Relaxed structures from a DFT study of these cases:
- an O vacancy with added 2 H near the interface of amorphous Al2O3 on amorphous InGaZnO4
- an O vacancy near the interface of amorphous Al2O3 on amorphous InGaZnO4

They can include metastable forms and reference structures, such as a clean host or a free molecule. Learned potentials proposed many of the starting structures, and made any amorphous part.

A periodic cell (Al52Ga20H2In20O157Zn20, charge +2), relaxed in HSE06:
271
Lattice="11 0 0 0 11 0 0 0 25.6374" pbc="T T T"
O 7.581 9.538 0.219
O 0.095 10.164 0.173
Ga 8.314 3.776 0.261
In 2.607 4.002 0.415
O 5.821 7.26 0.502
Zn 3.547 0.592 0.634
Zn 6.825 0.228 0.668
Ga 5.738 5.364 1.017
In 3.785 7.624 1.016
O 1.576 7.687 0.98
O 5.8 3.266 1.127
O 9.122 5.269 1.133
In 9.36 9.158 1.142
O 3.889 5.465 1.157
In 10.971 6.308 1.393
Zn 1.436 9.592 1.495
O 3.341 9.841 1.499
O 3.145 2.278 1.59
O 9.027 2.681 1.597
Zn 10.866 3.186 1.674
O 0.421 1.262 1.762
O 1.043 4.622 2.111
O 5.731 0.355 2.301
Ga 5.736 2.175 2.542
O 8.816 10.671 2.523
O 9.605 7.608 2.631
O 6.398 5.646 2.811
Zn 8.424 5.822 2.93
Ga 10.42 0.412 3.027
O 4.361 7.781 3.044
O 0.447 9.796 3.329
Ga 2.832 2.104 3.376
In 4.258 9.97 3.417
Zn 8.798 2.885 3.514
O 1.036 6.813 3.615
O 7.097 2.106 3.8
O 4.579 2.771 3.878
Ga 1.413 4.968 3.946
Zn 5.033 4.764 3.961
Ga 10.752 8.117 3.988
O 2.909 0.443 4.099
Zn 2.888 7.217 4.178
In 7.4 10.983 4.17
O 1.618 3.103 4.274
O 9.303 4.57 4.253
In 6.044 7.437 4.314
O 6.01 9.496 4.405
O 10.102 1.509 4.481
O 3.24 5.29 4.538
O 7.899 6.972 5.049
Zn 1.598 10.266 4.954
O 2.961 8.907 5.073
Ga 5.746 2.485 5.475
O 6.198 4.298 5.514
O 8.749 10.114 5.532
Zn 0.134 3.025 5.6
O 10.674 8.224 5.776
O 0.9 5.001 5.853
O 6.661 0.995 5.986
In 8.267 5.071 5.955
O 5.066 6.931 6.126
In 2.829 4.127 6.359
In 9.778 0.597 6.488
O 4.188 2.416 6.573
In 8.671 8.291 6.608
Zn 0.32 6.617 6.719
O 0.829 10.802 6.682
In 3.862 8.395 6.894
Zn 2.791 1.015 7.048
O 9.774 2.667 7.033
O 1.532 2.589 7.091
O 4.188 10.49 7.262
Zn 5.657 5.486 7.376
O 9.434 6.375 7.359
O 1.758 7.783 7.596
In 6.423 10.906 7.698
O 7.464 4.498 7.792
O 7.092 8.9 7.858
Ga 0.819 9.383 7.887
O 4.014 4.574 8.011
O 8.49 0.494 8.191
In 8.11 2.619 8.52
Ga 4.453 2.783 8.533
O 6.111 1.952 8.685
In 0.262 3.028 8.701
O 10.161 9.151 8.703
Zn 8.588 5.595 8.999
O 4.216 8.427 8.998
O 3.337 1.263 9.104
Ga 3.915 10.332 9.146
O 5.945 6.189 9.28
O 2.006 9.86 9.309
O 10.969 1.184 9.615
O 9.508 3.87 9.617
Zn 2.314 7.755 9.567
In 6.286 8.221 9.666
O 5.694 10.478 9.822
O 1.653 3.856 9.975
Zn 1.675 0.564 10.132
In 9.386 10.991 10.064
Ga 10.008 7.988 10.189
Ga 4.721 5.343 10.332
O 8.374 7.092 10.254
O 4.535 3.486 10.363
O 0.552 7.057 10.39
Zn 6.17 1.337 10.615
O 8.125 1.605 10.617
O 3.225 6.48 10.726
Ga 2.895 3.007 11.134
In 1.313 5.407 11.398
O 9.787 9.41 11.417
In 9.315 3.028 11.634
O 2.178 1.438 11.741
O 5.873 8.509 11.935
O 3.345 9.339 11.916
O 5.409 5.952 12.028
Zn 7.533 6.254 11.955
Ga 4.217 7.543 12.007
O 5.246 1.289 12.295
O 10.847 4.269 12.343
O 2.771 4.278 12.434
O 8.018 4.464 12.39
Zn 4.96 10.378 12.418
O 10.122 1.318 12.753
Ga 0.948 1.26 13.079
O 8.255 7.693 13.229
Ga 9.783 8.812 13.202
Zn 4.222 4.973 13.384
Ga 2.219 8.998 13.352
O 3.227 7.296 13.547
O 0.513 8.034 13.536
Ga 5.862 2.123 13.787
Ga 6.652 8.41 13.764
O 1.372 10.655 13.857
O 7.699 2.222 13.955
Al 0.098 4.023 14.057
O 5.771 3.959 14.131
Al 7.834 4.04 14.086
O 6.204 10.158 14.059
O 0.997 2.546 14.355
O 1.155 5.332 14.501
In 9.225 0.979 14.745
O 9.479 9.849 14.672
O 9.517 3.9 14.866
Al 0.687 6.944 14.962
O 7.465 5.494 15.074
O 5.643 7.538 15.15
O 3.054 9.223 15.119
O 4.002 5.639 15.348
O 5.224 1.409 15.409
Al 3.682 7.497 15.36
Al 5.738 5.342 15.616
Al 1.828 10.402 15.571
Al 6.122 10.884 15.658
O 10.147 7.161 15.76
O 2.941 3.288 15.916
Al 2.318 4.966 15.988
O 2.011 6.95 16.128
O 7.756 0.251 16.211
Al 1.282 2.362 16.151
Al 8.549 6.416 16.155
Al 9.733 8.9 16.239
O 10.428 1.753 16.323
O 2.23 0.877 16.355
O 8.035 8.156 16.358
O 0.465 9.609 16.384
Al 4.467 2.668 16.481
O 0.57 4.016 16.624
Al 9.765 3.446 16.718
O 5.645 3.963 16.797
O 5.472 9.713 16.781
Al 6.316 8.049 16.879
O 8.004 2.783 17.185
O 8.901 5.051 17.283
O 6.606 6.213 17.311
O 4.034 7.685 17.318
Al 7.19 4.288 17.593
Al 7.8 1.139 17.719
O 2.47 5.099 17.806
Al 4.157 9.338 17.867
O 4.244 1.895 18.037
Al 2.582 6.822 18.04
O 2.635 10.143 17.975
Al 0.934 9.482 18.093
Al 2.712 0.984 18.231
O 10.032 8.886 18.242
O 1.397 2.215 18.281
Al 1.038 4.19 18.466
O 6.395 0.494 18.604
O 10.203 3.361 18.671
O 1.278 7.871 18.653
O 6.513 8.289 18.707
O 9.186 0.885 18.753
Al 10.789 1.701 18.971
O 0.042 5.637 18.982
Al 7.112 6.624 19.062
Al 9.368 4.943 19.234
Al 10.573 7.322 19.218
H 8.03 9.829 19.237
O 0.348 10.807 19.177
O 7.337 4.674 19.335
O 8.831 6.748 19.326
Al 9.528 10.259 19.303
Al 5.118 1.387 19.557
O 4.603 9.331 19.649
O 3.398 6.597 19.719
Al 6.485 9.925 19.683
O 3.467 0.666 19.991
O 1.804 4.075 20.238
O 5.952 6.396 20.424
Al 4.674 7.605 20.351
O 5.959 2.743 20.466
O 0.323 1.678 20.749
Al 6.08 4.581 20.804
Al 2.874 5.348 20.843
O 5.964 0.226 20.957
O 9.63 4.727 21.022
O 10.81 7.465 21.012
O 1.796 9.592 21.002
Al 3.551 10.145 21.028
H 7.561 8.112 21.098
O 9.707 10.352 21.097
Al 0.472 10.902 21.06
O 7.209 8.984 21.309
Al 1.262 2.945 21.471
O 4.281 4.451 21.549
Al 6.709 1.67 21.736
Al 10.989 5.713 21.732
Al 1.314 8.055 21.788
O 3.949 8.395 21.776
O 1.793 6.308 21.895
O 8.316 2.323 22.187
Al 8.388 9.963 22.246
O 7.139 4.75 22.309
Al 8.774 4.039 22.381
O 2.598 2.289 22.465
O 0.522 4.052 22.586
O 3.815 10.859 22.737
O 0.846 0.016 22.811
Al 4.101 3.188 22.808
O 5.539 2.101 23.039
O 7.392 0.217 23.092
Al 2.38 0.722 23.305
O 10.095 5.956 23.298
O 5.19 6.479 23.349
Al 4.397 7.969 23.417
O 0.825 8.417 23.51
O 9.375 9.171 23.453
Al 5.461 10.995 23.54
Al 6.67 5.777 23.686
Al 8.598 1.649 23.858
Al 9.45 7.436 23.974
O 5.568 9.227 23.991
Al 10.879 10.037 23.994
O 9.286 3.641 24.139
O 7.706 7.185 24.08
Al 0.013 4.389 24.234
O 10.034 0.823 24.404
O 4.099 3.46 24.555
O 3.157 7.82 24.616
Al 1.464 7.375 24.827
O 2.061 0.774 24.994
Al 5.669 2.612 25.034
O 1.12 5.597 25.036
Al 6.676 8.301 25.039
O 7.44 2.066 25.137
O 6.762 4.716 25.122
O 5.201 0.781 25.164
O 0.64 3.06 25.375
O 10.177 7.641 25.536
Al 0.407 1.169 25.594

A periodic cell (Al52Ga20In20O158Zn20), relaxed in r2SCAN:
270
Lattice="11 0 0 0 11 0 0 0 25.6374" pbc="T T T"
Ga 8.328 3.748 0.167
O 7.519 9.482 0.244
In 2.509 3.964 0.424
O 0.016 10.289 0.494
O 5.734 7.116 0.605
Zn 3.514 0.574 0.681
Zn 6.927 0.267 0.763
O 5.823 3.223 1.137
Ga 5.67 5.239 1.053
O 9.028 5.303 1.095
In 3.636 7.507 1.062
O 1.45 7.739 1.055
In 9.374 9.189 1.076
O 3.815 5.363 1.288
In 10.906 6.291 1.362
O 3.325 9.819 1.533
O 3.184 2.265 1.629
O 8.975 2.677 1.554
Zn 10.814 3.181 1.631
Zn 1.42 9.63 1.597
O 0.46 1.357 1.82
O 0.973 4.606 2.145
O 5.739 0.323 2.36
O 8.731 10.746 2.469
Ga 5.644 2.157 2.558
O 9.561 7.625 2.587
O 6.363 5.573 2.851
Zn 8.381 5.798 2.916
Ga 10.385 0.429 2.97
O 4.295 7.735 3.075
Ga 2.753 2.075 3.381
O 0.377 9.821 3.42
In 4.232 9.931 3.446
Zn 8.75 2.883 3.468
O 0.973 6.806 3.666
O 7.038 2.148 3.808
O 4.512 2.763 3.911
Zn 4.952 4.752 3.972
Ga 1.335 4.957 3.966
Ga 10.682 8.122 3.989
O 2.883 0.427 4.131
In 7.352 10.976 4.14
O 9.296 4.553 4.231
Zn 2.817 7.21 4.224
O 1.598 3.092 4.334
In 6.017 7.379 4.302
O 10.042 1.511 4.462
O 5.982 9.448 4.456
O 3.175 5.29 4.563
O 7.9 6.94 5.027
Zn 1.555 10.266 4.969
O 2.921 8.903 5.103
Ga 5.719 2.472 5.467
O 6.143 4.295 5.54
O 8.72 10.078 5.492
Zn 0.07 3.003 5.596
O 10.651 8.205 5.795
O 0.827 4.965 5.88
O 6.639 0.974 5.97
In 8.249 5.029 5.952
O 5.048 6.89 6.135
In 2.784 4.082 6.349
In 9.739 0.58 6.451
O 4.155 2.367 6.583
In 8.647 8.271 6.614
Zn 0.285 6.591 6.723
O 0.807 10.8 6.699
In 3.853 8.361 6.909
O 9.725 2.663 7.026
Zn 2.737 0.974 7.063
O 1.49 2.553 7.111
O 4.145 10.465 7.29
Zn 5.626 5.44 7.369
O 9.402 6.338 7.376
O 1.74 7.737 7.596
In 6.371 10.873 7.677
O 7.426 4.468 7.802
O 7.033 8.859 7.829
Ga 0.793 9.343 7.859
O 3.973 4.549 8.014
O 8.456 0.451 8.165
In 8.089 2.591 8.518
Ga 4.422 2.754 8.523
O 10.116 9.087 8.633
O 6.082 1.91 8.657
In 0.253 3.048 8.73
Zn 8.54 5.562 9.013
O 4.183 8.392 9.027
O 3.311 1.233 9.133
Ga 3.875 10.296 9.191
O 5.923 6.155 9.269
O 1.949 9.824 9.314
O 10.947 1.171 9.593
O 9.48 3.859 9.628
Zn 2.28 7.707 9.571
In 6.28 8.193 9.67
O 5.682 10.443 9.824
O 1.672 3.836 10.018
In 9.36 10.972 10.03
Zn 1.635 0.536 10.149
Ga 10.004 7.934 10.131
O 8.341 7.088 10.236
Ga 4.716 5.306 10.349
O 4.568 3.443 10.353
O 0.536 6.993 10.376
Zn 6.137 1.322 10.579
O 8.092 1.585 10.603
O 3.216 6.452 10.739
Ga 2.926 2.961 11.149
O 9.806 9.388 11.331
In 1.352 5.385 11.496
In 9.288 2.988 11.666
O 2.187 1.396 11.752
O 3.36 9.36 11.85
O 5.429 5.949 12.024
Zn 7.526 6.263 11.959
Ga 4.226 7.527 12
O 5.887 8.51 11.952
O 5.219 1.246 12.248
O 10.838 4.226 12.333
O 2.877 4.241 12.447
O 8.023 4.486 12.375
Zn 4.989 10.348 12.387
O 10.154 1.272 12.728
Ga 0.972 1.251 13.114
Ga 9.818 8.832 13.105
O 8.287 7.712 13.198
Ga 2.267 9.075 13.337
Zn 4.332 4.904 13.44
O 0.548 8.084 13.432
O 3.248 7.346 13.53
Ga 5.909 2.047 13.723
Ga 6.694 8.44 13.768
O 7.759 2.19 13.868
O 1.406 10.671 13.93
O 5.841 3.85 14.037
Al 0.071 4.05 14.066
Al 7.748 4.053 14.069
O 6.255 10.196 14.057
O 1.183 5.369 14.324
O 0.976 2.575 14.351
O 9.5 9.9 14.546
In 9.282 1.038 14.765
Al 0.736 6.967 14.833
O 9.472 3.91 14.853
O 7.434 5.565 15.038
O 3.138 9.275 15.078
O 5.718 7.611 15.199
O 4.09 5.701 15.322
O 5.284 1.439 15.394
Al 3.703 7.55 15.353
O 10.187 7.186 15.625
Al 1.911 10.392 15.684
Al 6.178 10.927 15.671
O 2.997 3.384 15.846
Al 5.793 5.632 15.827
Al 2.355 5.071 15.954
O 2.041 6.977 15.993
Al 9.784 8.95 16.043
Al 1.338 2.478 16.145
Al 8.609 6.436 16.085
O 7.832 0.235 16.236
O 2.195 0.96 16.321
O 8.155 8.213 16.338
O 10.467 1.822 16.378
Al 4.519 2.741 16.434
O 0.424 9.62 16.399
O 0.596 4.163 16.515
Al 9.79 3.513 16.719
O 5.7 4.066 16.798
O 5.526 9.763 16.799
Al 6.465 8.195 16.932
O 8.031 2.733 17.223
O 8.882 5.08 17.219
O 4.085 7.686 17.298
O 6.642 6.364 17.352
Al 7.253 4.245 17.634
O 2.69 10.11 17.704
Al 7.908 1.082 17.793
O 2.554 5.188 17.782
O 4.245 1.868 17.935
Al 4.2 9.332 17.872
Al 0.942 9.528 18.124
Al 2.59 0.986 18.186
O 1.479 2.461 18.151
Al 2.735 6.869 18.19
Al 1.12 4.285 18.446
O 10.196 3.401 18.602
O 1.354 7.891 18.57
O 10.165 9.038 18.61
O 6.481 0.487 18.682
O 6.761 8.478 18.712
O 9.319 0.759 18.809
Al 10.87 1.757 18.838
O 0.836 0.137 18.924
O 0.067 5.668 18.909
Al 7.201 6.759 19.123
O 7.445 4.664 19.341
Al 9.422 4.966 19.284
Al 10.68 7.368 19.272
O 8.923 6.766 19.362
Al 5.077 1.435 19.466
O 4.58 9.334 19.642
Al 9.507 10.249 19.723
O 3.484 6.74 19.846
Al 6.406 9.926 19.817
O 3.352 0.784 19.918
O 1.861 4.211 20.246
O 5.959 6.353 20.323
O 5.939 2.76 20.405
O 0.432 1.847 20.601
O 8.007 10.144 20.557
Al 6.12 4.593 20.745
Al 4.857 7.723 20.686
Al 0.973 0.12 20.81
O 2.053 9.676 20.847
O 5.586 0.301 20.944
Al 2.958 5.439 20.904
O 0.095 7.425 20.991
Al 3.744 10.357 21.017
O 9.711 4.677 21.063
O 10.445 10.297 21.179
Al 1.337 3.035 21.463
O 4.358 4.524 21.547
O 6.236 8.723 21.459
Al 6.507 1.662 21.744
Al 1.67 8.107 21.741
Al 0.108 5.75 21.787
O 3.677 8.284 21.961
O 1.917 6.279 22.062
O 8.201 2.162 22.219
Al 7.63 9.522 22.156
Al 8.761 3.895 22.34
O 7.18 4.736 22.253
O 2.705 2.404 22.458
O 1.076 0.28 22.62
O 0.589 4.074 22.634
O 3.867 10.897 22.832
Al 4.125 3.367 22.873
Al 10.688 10.13 22.984
O 7.072 0.017 23.129
O 5.585 2.364 23.1
O 9.091 9.048 23.059
O 10.18 6.06 23.283
O 0.802 8.628 23.342
Al 2.48 0.864 23.363
O 5.143 6.377 23.425
Al 4.246 7.814 23.547
Al 6.667 5.695 23.661
Al 8.412 1.242 23.764
Al 5.354 10.771 23.791
Al 9.371 7.474 23.857
O 9.983 0.546 24.146
O 9.263 3.773 24.104
Al 10.978 4.43 24.232
O 7.657 7.103 24.184
O 5.396 9.052 24.231
O 4.043 3.496 24.639
O 2.963 7.724 24.694
Al 1.174 7.558 24.825
O 2.06 0.783 25.035
Al 5.693 2.638 24.998
O 7.481 1.912 25.124
O 6.692 4.567 25.062
O 1.008 5.636 25.131
O 5.175 0.798 25.233
Al 6.607 8.167 25.187
O 0.55 3.01 25.347
O 10.25 7.734 25.365
Al 0.359 1.002 25.575
